Relaxed structures: amorphous SiO2/HfO2 with an oxide layer of 75% Ga and 25% Ho

Each slab has the added oxide between SiO2 below and HfO2 above. Learned potentials melted, quenched and relaxed it. DFT then relaxed only its middle, for up to 12 steps.

A slab (Ga6Hf24Ho2O108Si24), relaxed in r2SCAN:
164
Lattice="10.5 0 0 0 10.5 0 0 0 29" pbc="T T F"
O 3.771 7.743 5.386
O 9.585 5.311 5.489
O 9.465 2.635 5.612
O 9.933 0.17 5.664
O 1.26 6.575 5.663
O 5.697 9.625 5.666
O 1.648 9.165 5.764
O 7.476 1.032 6.027
O 9.752 8.157 6.042
Si 2.315 7.725 6.082
Si 10.224 6.617 6.227
O 6.062 6.858 6.157
Si 5.131 8.196 6.173
Si 9.016 1.282 6.38
O 4.958 1.707 6.363
Si 9.757 3.975 6.417
Si 0.182 9.459 6.38
Si 6.038 0.501 6.489
O 5.662 4.224 6.731
O 0.708 3.971 7.134
Si 4.71 3.021 7.301
O 3.136 3.356 7.329
Si 5.891 5.716 7.331
O 8.655 4.036 7.606
O 2.402 7.455 7.692
O 4.741 8.423 7.743
O 9.818 6.382 7.799
O 6.136 0.165 8.049
O 9.345 1.273 8.001
O 0.458 9.829 7.956
Si 1.774 3.389 8.2
O 4.539 5.926 8.223
O 7.151 5.95 8.32
Si 8.667 5.42 8.44
Si 3.788 7.325 8.499
O 1.317 1.88 8.63
Si 0.189 0.711 8.789
O 5.104 2.772 8.845
O 1.841 4.274 9.585
Si 5.959 10.378 9.661
O 9.082 5.083 9.944
O 3.627 7.517 10.028
O 6.582 1.247 10.291
Si 5.844 2.68 10.277
O 6.992 9.284 10.284
O 10.456 0.602 10.368
O 4.51 9.927 10.353
O 6.808 3.921 10.69
Si 8.376 4.231 11.123
O 8.886 2.675 11.218
Si 1.691 4.446 11.202
Si 3.939 8.579 11.193
O 4.676 2.451 11.335
Si 9.625 1.286 11.569
O 8.575 7.872 11.595
O 2.349 5.827 11.744
Si 7.699 9.221 11.735
O 0.263 4.285 11.931
O 2.442 8.532 11.935
O 8.605 0.093 12.001
O 2.301 3.083 11.951
O 4.992 7.957 12.199
O 8.44 5.302 12.371
Si 3.715 2.563 12.583
Si 1.887 7.142 12.623
Si 9.131 6.782 12.659
O 0.248 7.038 12.718
O 10.357 1.497 12.998
O 7.012 9.368 13.208
O 3.355 1.158 13.331
Ga 0.621 3.141 13.371
O 4.28 3.672 13.567
O 2.59 7.109 14.112
O 8.47 7.257 14.077
Ho 5.597 8.05 14.193
Ho 8.369 0.353 14.361
O 9.895 3.739 14.679
O 4.365 9.593 14.724
Si 3.757 0.546 14.804
O 1.869 3.367 14.815
O 7.427 2.145 15.204
O 4.857 1.682 15.339
Hf 3.872 3.681 15.488
O 0.332 6.074 15.511
Ga 8.364 3.598 15.639
O 5.285 4.993 15.641
Ga 9.159 6.769 15.655
O 9.871 0.438 15.794
Ga 1.987 6.84 15.78
O 2.606 0.612 15.954
O 7.035 10.124 16.138
O 8.081 5.317 16.167
Hf 0.662 4.165 16.259
O 6.099 7.492 16.446
O 2.639 5.162 16.52
Hf 6.293 1.377 16.805
O 9.146 7.973 17.02
O 9.404 3.151 17.189
Hf 6.272 5.583 17.229
O 3.929 2.78 17.434
O 2.123 7.584 17.447
Hf 9.991 1.125 17.537
Hf 7.285 8.586 17.544
O 1.215 2.507 17.736
O 4.832 0.44 17.88
Hf 2.721 0.934 17.908
O 6.621 3.521 17.857
O 8.017 1.117 18.101
O 0.492 5.303 18.058
O 0.871 10.343 18.291
Ga 2.887 5.976 18.395
O 4.735 5.411 18.548
O 7.53 6.621 18.539
Ga 9.338 6.22 18.707
Hf 8.038 2.889 19.248
Hf 4.454 3.446 19.228
Hf 1.382 8.524 19.188
O 6.361 9.084 19.227
O 3.079 9.767 19.27
Hf 0.694 3.722 19.387
O 2.61 4.402 19.417
O 9.241 4.543 19.555
O 9.907 2.062 19.746
O 10.174 7.473 19.732
Hf 4.916 10.231 19.746
O 3.171 1.873 19.786
O 2.73 7.166 19.848
O 6.152 1.996 19.855
O 1.115 3.329 21.441
O 4.621 3.328 21.434
O 8.119 3.329 21.438
O 1.12 8.579 21.451
O 4.622 8.58 21.451
O 8.124 8.583 21.452
O 1.119 0.802 21.638
O 4.62 0.8 21.637
O 8.12 0.801 21.645
O 1.121 6.054 21.639
O 4.621 6.054 21.634
O 8.12 6.056 21.639
Hf 2.87 1.918 21.921
Hf 6.37 1.917 21.923
Hf 9.869 1.919 21.927
Hf 2.872 7.171 21.932
Hf 6.371 7.171 21.931
Hf 9.871 7.172 21.933
Hf 1.12 4.582 23.025
Hf 4.62 4.581 23.019
Hf 8.118 4.581 23.023
Hf 1.12 9.836 23.034
Hf 4.619 9.835 23.034
Hf 8.12 9.833 23.038
O 2.871 3.289 23.39
O 6.369 3.287 23.392
O 9.866 3.289 23.398
O 2.87 8.541 23.405
O 6.372 8.539 23.407
O 9.873 8.541 23.408
O 2.87 0.485 23.455
O 6.367 0.482 23.459
O 9.871 0.484 23.459
O 2.872 5.729 23.452
O 6.368 5.728 23.452
O 9.87 5.729 23.453

A slab (Ga6Hf24Ho2O108Si24), relaxed in r2SCAN:
164
Lattice="10.5 0 0 0 10.5 0 0 0 29" pbc="T T F"
O 0.125 0.099 5.404
O 0.422 7.996 5.462
O 2.744 9.601 5.611
O 8.546 9.056 5.708
O 8.246 1.367 5.829
Si 1.164 9.407 5.87
O 7.656 3.997 6.013
O 8.871 6.288 5.971
Si 9.131 0.048 6.111
Si 9.46 7.758 6.192
O 6.388 6.367 6.548
O 4.395 0.877 6.561
O 4.925 8.612 6.626
Si 7.702 5.45 6.747
Si 7.792 2.586 6.818
Si 3.871 9.848 6.796
O 3.899 6.18 7.269
Si 5.206 7.167 7.309
O 3.931 3.467 7.372
O 6.352 2.299 7.472
O 1.158 9.436 7.482
Si 4.771 2.083 7.604
O 9.299 10.493 7.74
O 9.624 7.905 7.827
O 8.867 2.793 8.03
Si 3.706 4.853 8.204
Si 10.282 9.322 8.288
O 7.91 5.144 8.353
O 3.472 9.816 8.384
O 2.251 5.004 8.903
O 5.641 7.363 8.874
O 4.45 1.598 9.117
Si 8.786 3.986 9.14
O 10.257 4.489 9.433
O 4.788 4.958 9.412
Si 4.129 0.114 9.71
O 0.084 9.455 9.816
Si 1.144 4.937 10.081
Si 5.347 6.318 10.108
O 7.988 3.507 10.408
O 5.558 10.145 10.467
O 2.977 0.109 10.839
O 0.855 6.399 10.751
O 8.314 10.363 10.835
O 6.657 5.913 10.941
O 1.558 3.793 11.16
Si 9.814 9.868 11.152
O 4.266 6.848 11.262
Si 6.79 0.115 11.456
O 6.667 1.711 11.71
Si 7.828 2.834 11.845
O 0.466 0.254 11.895
O 9.736 8.406 11.921
Si 0.621 7.44 11.963
O 1.849 8.507 11.953
Si 2.01 10.135 12.052
O 9.197 2.26 12.41
Si 6.868 5.568 12.517
Si 2.231 3.732 12.633
O 3.648 2.972 12.718
O 7.291 4.021 12.822
O 2.699 5.31 12.839
Si 3.997 6.293 12.784
O 6.914 9.909 12.923
O 7.848 6.61 13.127
O 5.393 5.61 13.244
O 0.465 6.729 13.379
O 2.499 0.081 13.484
O 1.188 3.22 13.783
Ho 8.403 8.427 13.917
Hf 9.861 1.836 14.238
O 3.654 7.117 14.15
O 5.186 1.077 14.257
Ga 4.575 2.817 14.258
O 9.555 10.338 14.357
Ga 6.813 0.386 14.621
Ga 1.817 6.707 14.566
Ga 3.567 0.408 14.891
O 7.831 1.964 14.892
O 5.533 3.879 15.325
O 3.242 2.189 15.492
Ga 7.32 3.686 15.556
O 9.624 7.841 15.574
O 1.648 8.276 15.565
O 7.065 9.381 15.608
O 0.735 1.244 15.676
O 9.802 3.406 15.672
O 7.487 5.559 15.672
O 1.826 5.315 15.761
O 4.033 9.456 15.842
Ho 5.162 6.074 15.941
Hf 1.59 3.145 15.98
Hf 0.073 9.732 16.071
Ga 8.948 6.373 16.447
Si 2.799 8.807 16.618
Si 9.468 3.588 17.294
O 1.857 9.94 17.294
O 4.047 5.08 17.433
O 10.041 5.132 17.444
O 5.743 7.491 17.44
O 9.189 10.007 17.361
O 7.823 3.671 17.459
O 3.186 7.519 17.524
Hf 7.127 9.048 17.687
Hf 1.881 5.816 17.84
O 8.306 7.405 17.816
O 1.991 3.741 17.872
O 10.038 2.347 18.074
O 4.149 0.565 18.172
O 7.091 0.515 18.29
O 0.657 7.2 18.576
Hf 9.159 0.71 19.123
Hf 2.349 0.317 19.181
O 5.564 2.803 19.21
Hf 3.897 3.968 19.174
Hf 4.629 7.387 19.209
O 0.453 0.069 19.314
Hf 7.124 4.102 19.443
Hf 9.446 7.399 19.445
O 5.771 9.066 19.379
Hf 5.501 0.68 19.467
O 5.586 5.469 19.497
O 2.937 5.778 19.704
O 8.49 9.195 19.779
O 2.963 2.212 19.874
O 8.104 2.34 19.933
O 8.38 5.69 19.867
O 3.096 9.13 19.87
O 4.361 0.492 21.481
O 9.613 0.493 21.493
O 4.361 3.999 21.486
O 9.613 3.996 21.494
O 4.361 7.492 21.483
O 9.614 7.49 21.493
O 1.834 0.492 21.679
O 7.086 0.493 21.683
O 1.832 3.996 21.673
O 7.087 3.994 21.683
O 1.831 7.489 21.679
O 7.085 7.494 21.686
Hf 2.95 2.245 21.961
Hf 8.204 2.243 21.974
Hf 2.952 5.743 21.966
Hf 8.203 5.745 21.977
Hf 2.949 9.241 21.963
Hf 8.201 9.243 21.975
Hf 0.369 0.491 23.074
Hf 5.612 0.492 23.067
Hf 0.369 3.992 23.075
Hf 5.615 3.993 23.071
Hf 0.367 7.49 23.077
Hf 5.611 7.493 23.072
O 4.319 2.244 23.435
O 9.573 2.243 23.448
O 4.317 5.752 23.444
O 4.318 9.244 23.436
O 9.574 9.245 23.446
O 1.516 2.245 23.49
O 6.76 2.243 23.495
O 1.516 5.738 23.497
O 6.759 5.741 23.499
O 9.571 5.749 23.454
O 1.517 9.24 23.496
O 6.76 9.243 23.499

A slab (Ga6Hf24Ho2O108Si24), relaxed in r2SCAN:
164
Lattice="10.5 0 0 0 10.5 0 0 0 29" pbc="T T F"
O 7.008 1.477 5.418
O 7.602 4.289 5.452
O 7.91 9.407 5.504
O 3.692 1.853 5.619
O 3.615 4.779 5.719
O 8.846 6.849 5.677
O 2.352 7.379 5.794
O 5.194 10.15 5.823
O 0.074 8.82 6.027
O 2.514 9.981 6.121
Si 6.789 10.482 6.063
Si 7.038 2.917 6.188
Si 9.007 8.393 6.23
Si 7.943 5.652 6.324
Si 3.836 0.393 6.373
Si 3.943 3.288 6.373
Si 2.973 6.073 6.542
Si 1.629 8.667 6.515
O 6.534 6.389 6.636
O 5.534 3.272 6.729
O 1.665 5.462 7.293
O 8.116 2.613 7.354
O 4.109 6.675 7.548
O 2.869 3.189 7.603
O 8.678 5.124 7.688
O 6.96 10.434 7.684
O 8.649 8.45 7.828
O 0.127 3.354 7.907
O 3.984 0.674 7.978
Si 5.672 6.67 7.967
Si 1.584 4.051 8.071
O 1.655 8.47 8.141
Si 9.042 3.619 8.202
Si 7.398 9.168 8.604
O 6.181 8.06 8.663
O 5.913 5.393 8.935
Si 3.407 0.734 9.462
O 1.991 1.52 9.612
O 1.765 4.195 9.678
Si 2.185 8.496 9.726
O 8.803 3.663 9.787
O 3.224 9.723 9.929
O 3.12 7.192 10.161
O 7.682 9.417 10.151
O 8.887 1.136 10.284
O 4.499 1.469 10.366
Si 5.945 5.024 10.519
Si 1.708 2.819 10.551
O 6.172 3.428 10.652
Si 9.198 2.583 10.918
O 1.074 8.624 10.885
Si 8.004 0.109 11.186
O 0.262 2.705 11.234
O 7.152 5.857 11.194
Si 5.619 2.076 11.322
O 4.538 5.305 11.343
O 6.619 0.851 11.571
Si 3.474 6.551 11.615
O 2.735 2.839 11.738
O 9.412 7.401 11.677
O 2.099 5.824 12.241
O 8.464 2.744 12.333
Ga 0.315 6.281 12.346
Si 8.117 6.572 12.274
O 8.779 10.156 12.488
O 4.202 7.476 12.739
Ho 0.116 9.237 12.68
O 5.175 2.459 12.871
O 9.184 5.379 12.856
O 7.208 7.364 13.34
Ho 3.295 3.566 13.498
Ga 9.289 3.693 13.605
Ga 5.601 8.177 13.736
O 0.252 7.3 13.919
O 0.611 3.716 13.971
Ga 5.219 1.12 14.145
O 5.607 9.926 14.183
O 1.215 10.229 14.325
O 3.431 1.571 14.604
O 8.173 3.711 15.041
O 2.511 6.847 15.039
O 5.579 4.747 15.198
Si 0.944 7.018 15.343
O 5.968 2.162 15.62
O 5.163 7.736 15.635
Hf 2.19 0.548 15.696
Si 6.724 3.683 15.655
Ga 1.064 3.902 15.702
O 2.862 4.287 15.662
Hf 4.042 5.974 15.874
O 0.42 5.638 16.243
O 0.505 8.277 16.239
O 0.877 2.106 16.332
O 3.298 9.792 17.043
O 6.913 3.649 17.326
Hf 4.918 8.618 17.449
O 3.287 1.771 17.53
O 3.443 6.969 17.532
Hf 5.349 1.999 17.609
O 5.802 0.047 17.678
O 8.867 0.071 17.678
O 8.852 7.003 17.676
Hf 10.026 8.767 17.836
O 9.687 3.6 17.892
O 5.823 6.516 17.921
Hf 10.335 1.627 18.047
O 4.515 4.01 17.956
Ga 10.3 5.548 18.108
O 0.942 10.31 18.135
Si 5.286 5.224 18.726
O 1.568 5.009 18.779
O 0.664 7.429 18.838
Hf 2.781 0.236 18.938
O 6.457 8.668 19.025
Hf 2.767 3.391 19.129
Hf 8.016 3.519 19.135
O 6.668 1.906 19.176
Hf 2.478 6.955 19.23
Hf 7.611 7 19.211
Hf 7.469 10.477 19.151
O 1.385 1.986 19.291
O 3.589 8.813 19.493
O 6.595 5.03 19.647
O 4.024 1.775 19.75
O 9.09 1.771 19.686
O 9.132 5.354 19.659
O 3.98 5.451 19.731
O 8.907 8.802 19.666
O 7.923 0.033 21.322
O 2.673 0.05 21.323
O 2.674 3.544 21.316
O 7.923 3.534 21.317
O 7.923 7.037 21.32
O 2.673 7.053 21.319
O 5.203 0.041 21.515
O 10.453 0.044 21.518
O 5.202 3.541 21.512
O 10.452 3.541 21.518
O 5.202 7.045 21.514
O 10.45 7.046 21.519
Hf 4.087 1.792 21.801
Hf 9.338 1.791 21.804
Hf 4.091 5.293 21.798
Hf 9.34 5.29 21.803
Hf 4.086 8.794 21.805
Hf 9.336 8.793 21.807
Hf 1.423 0.046 22.909
Hf 6.672 0.036 22.907
Hf 1.428 3.544 22.904
Hf 6.675 3.536 22.902
Hf 1.425 7.047 22.906
Hf 6.674 7.037 22.905
O 0.278 1.796 23.334
O 2.721 1.799 23.278
O 5.526 1.79 23.329
O 7.968 1.785 23.275
O 0.283 5.296 23.329
O 2.724 5.296 23.27
O 5.53 5.29 23.326
O 7.972 5.281 23.275
O 0.276 8.798 23.335
O 2.719 8.798 23.28
O 5.525 8.789 23.333
O 7.967 8.782 23.281

A slab (Ga6Hf24Ho2O108Si24), relaxed in r2SCAN:
164
Lattice="10.5 0 0 0 10.5 0 0 0 29" pbc="T T F"
O 0.666 5.363 5.438
O 9.705 2.914 5.519
O 2.442 7.147 5.807
O 10.183 0.298 5.947
O 4.953 0.424 5.878
O 7.594 1.298 5.957
O 0.193 8.203 6.044
O 2.316 9.972 6.044
Si 9.18 1.547 6.296
Si 10.303 4.247 6.253
O 4.221 5.457 6.286
Si 0.956 6.766 6.261
O 5.508 2.968 6.413
O 4.506 8.368 6.506
Si 0.749 9.684 6.51
Si 6.073 1.426 6.56
O 6.653 5.391 6.551
Si 3.874 9.891 6.581
O 9.153 5.271 6.712
Si 3.725 6.947 6.743
Si 5.353 4.503 6.93
O 0.578 3.699 7.574
Si 7.882 5.614 7.556
O 9.308 1.839 7.895
O 0.909 6.389 7.86
O 6.154 0.969 8.126
O 0.769 9.697 8.143
O 3.804 10.355 8.145
O 7.91 7.113 8.207
O 3.369 6.848 8.339
O 5.13 4.514 8.551
Si 10.492 2.656 8.67
O 7.689 4.542 8.778
O 1.204 1.643 9.048
Si 2.011 6.292 9.046
Si 4.909 0.551 9.095
Si 0.795 0.089 9.478
Si 6.314 4.727 9.682
O 2.24 4.875 9.821
O 4.243 1.78 9.934
O 9.881 3.474 9.923
Si 7.855 7.153 9.866
O 9.88 0.026 10.234
O 6.479 6.3 10.217
O 1.554 7.34 10.173
O 5.487 10.001 10.163
O 7.998 8.677 10.398
O 9.067 6.158 10.493
O 1.87 9.944 10.489
O 6.309 3.671 10.86
O 7.662 1.028 11.048
Si 9.543 4.668 10.954
Si 2.25 8.479 11.06
Si 8.538 10.151 11.068
O 3.838 8.324 11.173
Si 1.98 4.32 11.325
O 2.261 2.717 11.388
Si 3.683 1.849 11.46
Si 4.814 9.562 11.57
O 0.476 4.889 11.733
Ga 7.378 2.614 11.887
O 3.838 0.321 12.05
O 8.659 4.104 12.224
O 2.832 5.015 12.541
O 1.704 8.218 12.545
O 4.488 2.701 12.567
O 8.795 9.778 12.621
O 5.855 9.087 12.658
Ga 7.456 8.907 13.457
O 6.952 2.317 13.692
O 8.263 7.228 13.924
Ho 9.555 5.436 13.978
Si 2.274 4.897 14.061
Si 1.875 7.863 14.079
O 0.976 3.956 14.237
O 0.706 1.176 14.282
O 1.386 6.301 14.343
Hf 4.956 2.863 14.439
O 3.369 7.887 14.69
O 0.718 8.8 14.702
O 3.438 4.37 15.053
Si 0.772 10.341 15.196
Ga 0.448 2.604 15.336
O 6.945 9.173 15.264
Ga 7.7 2.617 15.362
O 4.948 1.296 15.482
O 9.307 3.533 15.459
O 6.343 3.945 15.502
Ga 7.815 7.549 15.753
Ga 4.532 7.384 15.936
O 6.182 6.6 16.038
O 2.185 10.41 15.978
O 9.015 6.07 16.12
O 10 0.03 16.185
Ho 5.971 0.018 16.799
O 7.601 1.564 16.846
O 0.837 3.078 17.207
Hf 5.953 4.88 17.231
O 4.041 6.072 17.285
Hf 9.648 4.745 17.448
O 4.429 8.623 17.356
O 1.002 5.669 17.548
O 8.164 8.528 17.509
O 4.448 3.548 17.644
O 0.863 8.43 17.653
Hf 2.627 9.749 17.745
O 7.754 4.073 17.76
Hf 2.674 4.635 17.895
Hf 9.805 9.803 17.985
O 3.873 0.691 18.098
O 1.151 0.295 18.643
O 6.226 6.184 18.825
O 6.232 0.993 18.907
Hf 7.751 2.296 18.88
O 9.435 6.157 18.932
O 9.334 0.993 18.994
Hf 0.663 2.125 19.11
Hf 0.854 7.09 19.095
Hf 4.446 7.342 19.104
Hf 4.583 2.159 19.157
Hf 7.801 7.427 19.169
O 2.711 5.962 19.4
O 2.53 3.172 19.45
O 9.672 3.471 19.453
O 2.728 8.543 19.53
O 6.075 8.554 19.632
O 6.133 3.43 19.651
O 9.65 8.569 19.66
O 0.866 2.186 21.242
O 4.369 2.184 21.237
O 7.867 2.188 21.237
O 0.874 7.437 21.224
O 4.369 7.435 21.235
O 7.868 7.437 21.228
O 0.874 4.712 21.426
O 4.371 4.711 21.427
O 7.872 4.715 21.425
O 0.872 9.967 21.421
O 4.373 9.963 21.433
O 7.87 9.965 21.428
Hf 2.622 3.596 21.721
Hf 6.121 3.598 21.716
Hf 9.62 3.6 21.721
Hf 2.621 8.849 21.713
Hf 6.122 8.849 21.718
Hf 9.621 8.852 21.707
Hf 0.87 0.931 22.822
Hf 4.372 0.935 22.823
Hf 7.871 0.936 22.821
Hf 0.874 6.189 22.81
Hf 4.373 6.182 22.817
Hf 7.872 6.187 22.813
O 2.621 2.228 23.197
O 6.119 2.229 23.192
O 9.614 2.232 23.198
O 2.624 5.038 23.242
O 6.122 5.036 23.241
O 9.623 5.043 23.24
O 2.616 7.481 23.188
O 6.125 7.478 23.19
O 9.622 7.483 23.177
O 2.617 10.286 23.241
O 6.124 10.286 23.249
O 9.623 10.288 23.238

A slab (Ga6Hf24Ho2O108Si24), relaxed in r2SCAN:
164
Lattice="10.5 0 0 0 10.5 0 0 0 29" pbc="T T F"
O 9.567 7.525 5.198
O 6.724 8.22 5.176
O 1.742 6.793 5.653
O 4.538 7.1 5.697
Si 8.147 7.855 5.966
Si 5.357 8.448 6.115
Si 0.199 6.823 6.176
O 7.968 3.675 6.346
O 10.166 5.298 6.425
Si 3.17 6.574 6.426
O 4.016 9.436 6.457
O 6.979 1.038 6.638
O 5.403 3.307 6.626
O 3.407 5.007 6.677
O 8.493 9.266 6.748
O 7.877 6.436 6.81
Si 6.842 2.643 6.974
Si 8.683 5.002 7.032
O 6.141 8.973 7.472
Si 7.304 10.127 7.459
Si 4.506 4.257 7.593
O 0.11 7.643 7.578
O 3.148 7.397 7.83
Si 3.329 9.028 7.905
O 1.824 9.548 8.155
O 5.345 5.358 8.506
O 6.963 2.756 8.584
O 3.683 3.305 8.604
O 8.854 4.557 8.605
Si 0.592 8.653 8.742
O 7.638 0.006 8.986
O 9.391 1.949 9.231
O 4.172 9.455 9.221
O 10.077 9.801 9.225
Si 8.339 3.21 9.362
Si 9.03 0.411 9.697
O 0.927 7.731 10.02
Si 5.268 5.678 10.129
Si 3.545 3.213 10.201
O 6.566 8.505 10.443
Si 4.944 8.658 10.426
O 3.711 1.612 10.491
O 4.434 7.078 10.455
O 6.744 5.938 10.73
O 2.118 3.721 10.758
O 4.615 4.323 10.797
O 8.087 3.467 10.931
O 8.998 7.28 10.984
O 8.811 0.318 11.31
Si 0.087 7.23 11.308
Si 7.389 7.337 11.298
Si 3.427 0.462 11.615
O 4.501 9.7 11.62
O 1.979 10.204 11.644
O 0.661 5.776 11.702
Si 1.229 4.286 11.981
O 10.453 3.312 12.079
Si 8.871 3.516 12.364
O 0.423 8.238 12.545
Si 8.157 0.657 12.739
O 7.118 7.642 12.834
O 6.568 0.406 12.89
O 3.521 1.318 12.98
Si 1.51 9.364 12.959
O 8.437 2.17 13.186
O 8.581 4.796 13.26
O 2.05 4.266 13.391
Ga 5.208 1.392 13.685
O 2.772 8.717 13.747
O 8.695 10.088 13.91
O 0.798 10.391 13.993
O 5.119 3.131 14.16
Ga 3.407 3.504 14.252
Ho 6.502 8.992 14.354
Si 10.005 10.317 14.93
O 4.899 0.13 14.994
O 4.735 7.454 14.961
Ho 8.532 5.648 15.142
Si 3.143 7.886 15.091
O 2.11 6.659 15.161
O 7.484 7.469 15.587
O 9.714 1.218 15.672
O 2.914 3.912 16.012
O 6.635 4.946 16.035
Ga 1.574 5.193 15.978
Ga 5.923 6.65 16.15
O 10.108 9.2 16.105
O 10.311 4.776 16.236
O 6.692 2.184 16.426
O 3.025 8.726 16.473
O 6.945 10.061 16.502
Ga 5.361 0.801 16.581
Ga 8.185 1.151 16.59
O 4.473 2.111 17.69
Hf 6.765 3.785 17.721
O 5.665 7.434 17.793
O 8.701 2.706 17.867
O 1.748 5.343 17.942
O 1.485 0.108 18.086
O 1.35 2.824 18.117
O 8.342 5.174 18.082
Hf 10.261 9.43 18.08
O 8.563 0.162 18.194
Hf 3.238 3.697 18.167
Hf 10.204 4.04 18.228
O 4.996 4.809 18.158
O 4.929 10.161 18.189
Hf 2.995 9.222 18.349
Hf 6.891 9.106 18.434
O 8.756 8.091 18.567
O 1.119 8.103 18.723
O 6.61 2.418 19.416
Hf 5.102 6.36 19.546
O 3.457 7.613 19.496
Hf 4.898 1.232 19.609
Hf 1.728 6.435 19.624
Hf 1.398 1.432 19.651
Hf 8.475 1.506 19.698
Hf 8.301 6.437 19.654
O 3.243 2.467 19.844
O 10.157 2.641 19.942
O 10.284 5.476 19.891
O 6.672 7.69 19.974
O 3.269 5.126 20.06
O 6.748 5.144 20.11
O 3.182 10.437 20.097
O 6.752 10.431 20.059
O 10.245 10.499 20.062
O 1.485 1.094 21.742
O 4.997 1.095 21.74
O 8.49 1.101 21.74
O 1.494 6.343 21.735
O 4.989 6.346 21.737
O 8.489 6.348 21.734
O 1.491 3.814 21.931
O 4.99 3.816 21.927
O 8.49 3.821 21.935
O 1.488 9.066 21.932
O 4.99 9.068 21.936
O 8.489 9.071 21.931
Hf 3.24 4.932 22.218
Hf 6.739 4.935 22.217
Hf 10.242 4.933 22.218
Hf 3.239 10.18 22.223
Hf 6.74 10.186 22.224
Hf 10.239 10.186 22.224
Hf 1.489 2.347 23.325
Hf 4.991 2.349 23.322
Hf 8.49 2.348 23.326
Hf 1.488 7.594 23.321
Hf 4.989 7.595 23.323
Hf 8.489 7.598 23.319
O 3.242 1.052 23.692
O 6.744 1.054 23.7
O 10.237 1.053 23.701
O 3.241 3.493 23.748
O 6.737 3.497 23.746
O 10.241 3.496 23.749
O 3.24 6.299 23.693
O 6.739 6.303 23.692
O 10.242 6.302 23.689
O 6.74 8.744 23.749
O 10.238 8.743 23.748
O 3.236 8.742 23.751

A slab (Ga6Hf24Ho2O108Si24), relaxed in r2SCAN:
164
Lattice="10.5 0 0 0 10.5 0 0 0 29" pbc="T T F"
O 8.241 4.316 5.338
O 5.349 4.508 5.47
O 0.232 5.026 5.457
O 10.277 2.437 5.859
O 2.716 5.594 5.871
O 0.695 7.567 5.927
Si 9.689 3.949 6.043
O 0.072 10.287 6.106
Si 6.854 4.629 6.152
O 8.18 1.117 6.3
Si 1.188 6.043 6.275
O 2.595 9.152 6.286
Si 3.985 4.705 6.396
O 5.634 1.477 6.519
O 3.477 3.138 6.634
Si 0.996 9.025 6.594
Si 9.772 1.103 6.658
O 6.851 6.189 6.662
O 5.046 8.304 7.099
Si 7.044 1.832 7.214
Si 4.295 1.884 7.332
O 6.988 3.467 7.304
Si 3.743 9.258 7.436
O 3.729 0.395 7.649
O 4.532 5.652 7.646
Si 5.669 6.847 7.602
O 9.613 4.097 7.67
O 0.929 5.877 7.886
O 0.747 9.041 8.205
O 9.845 1.242 8.309
O 7.288 1.22 8.71
O 4.702 2.615 8.716
Si 10.188 5.199 8.709
O 3.22 8.6 8.829
O 8.946 6.193 8.993
O 6.398 7.083 9.027
Si 8.712 1.267 9.487
Si 1.747 8.916 9.516
Si 7.608 6.442 9.874
O 2.967 3.947 10.004
O 0.298 4.546 10.032
Si 4.19 2.896 10.184
O 8.868 2.533 10.44
O 1.648 10.329 10.364
O 8.69 10.413 10.398
O 1.439 7.712 10.587
O 3.659 1.47 10.731
O 7.104 5.149 10.674
Si 1.594 4.053 10.847
O 8.018 7.53 10.995
Si 2.194 1.088 11.24
O 5.279 3.406 11.218
O 1.317 2.475 11.265
Si 6.337 4.417 11.91
O 1.9 5.31 11.862
Si 8.303 10.194 11.944
Si 1.289 6.815 11.96
Ga 8.876 2.719 12.233
O 10.2 6.548 12.222
Si 8.914 7.48 12.308
O 6.849 9.68 12.335
O 9.437 9.033 12.487
O 2.34 0.633 12.788
O 7.378 3.599 12.801
O 5.501 5.489 12.821
O 8.887 0.911 12.863
O 10.182 3.4 13.271
O 1.869 7.612 13.253
O 8.028 7.123 13.624
Ho 6.189 8.613 14.041
Si 3.041 0.421 14.224
Ga 4.466 5.335 14.272
O 4.052 9.621 14.308
Ho 10.119 10.074 14.391
O 2.865 4.503 14.506
O 3.743 1.764 14.819
O 4.327 7.116 14.842
O 8.011 9.625 14.906
O 6.353 1.641 14.954
Ga 9.806 3.358 14.981
Hf 2.625 8.188 15.009
O 1.78 10.249 15.033
O 5.289 4.06 15.542
Hf 8.725 6.936 15.541
O 10.377 8.088 15.5
Ga 7.755 0.759 15.648
O 9.539 1.467 15.577
Si 5.08 2.383 15.551
O 9.187 4.966 15.736
Si 2.117 4.349 15.902
O 6.823 7.593 16.047
O 0.884 3.221 16.075
O 1.292 5.683 16.28
O 2.367 8.531 17.019
O 4.944 2.216 17.183
O 3.09 3.888 17.159
O 7.42 0.541 17.42
O 4.093 6.39 17.539
Hf 0.085 1.506 17.597
O 9.201 3.063 17.559
Hf 5.117 4.597 17.637
O 9.35 6.71 17.562
Hf 5.506 7.858 17.61
O 4.828 9.816 17.633
O 9.954 10.022 17.586
Hf 10.438 4.826 17.68
Hf 0.528 8.132 17.832
O 2.005 1.052 18.1
O 6.504 6.054 18.16
Ga 5.678 0.888 18.279
O 0.968 3.329 18.74
O 1.211 6.297 18.725
O 6.383 3.619 18.758
O 6.984 8.459 18.89
Hf 3.055 9.842 18.889
Hf 2.83 2.812 18.961
Hf 8.334 10.038 19.029
Hf 8.035 2.814 19.18
Ga 3.004 6.426 19.178
Hf 8.1 6.672 19.173
O 1.41 8.973 19.328
O 4.123 1.169 19.532
O 9.576 1.248 19.47
O 3.931 4.625 19.468
O 9.126 4.81 19.467
O 4.093 8.054 19.485
O 9.415 8.247 19.566
O 6.936 1.066 19.659
O 2.99 2.961 21.202
O 8.239 2.954 21.203
O 2.989 6.456 21.202
O 8.238 6.458 21.202
O 2.988 9.954 21.201
O 8.238 9.957 21.203
O 0.269 2.955 21.398
O 5.518 2.956 21.4
O 0.267 6.451 21.399
O 5.518 6.457 21.397
O 0.265 9.954 21.399
O 5.519 9.957 21.399
Hf 4.406 1.205 21.683
Hf 9.654 1.206 21.685
Hf 4.404 4.706 21.685
Hf 9.654 4.703 21.686
Hf 4.404 8.207 21.684
Hf 9.653 8.203 21.684
Hf 1.742 2.955 22.788
Hf 6.991 2.955 22.789
Hf 1.741 6.452 22.789
Hf 6.99 6.456 22.788
Hf 1.74 9.953 22.786
Hf 6.992 9.956 22.79
O 0.597 1.205 23.212
O 3.038 1.207 23.154
O 5.846 1.205 23.214
O 8.289 1.208 23.16
O 0.595 4.703 23.215
O 3.038 4.708 23.161
O 5.844 4.707 23.212
O 8.285 4.706 23.157
O 0.597 8.203 23.209
O 3.039 8.205 23.159
O 5.847 8.208 23.211
O 8.289 8.206 23.161
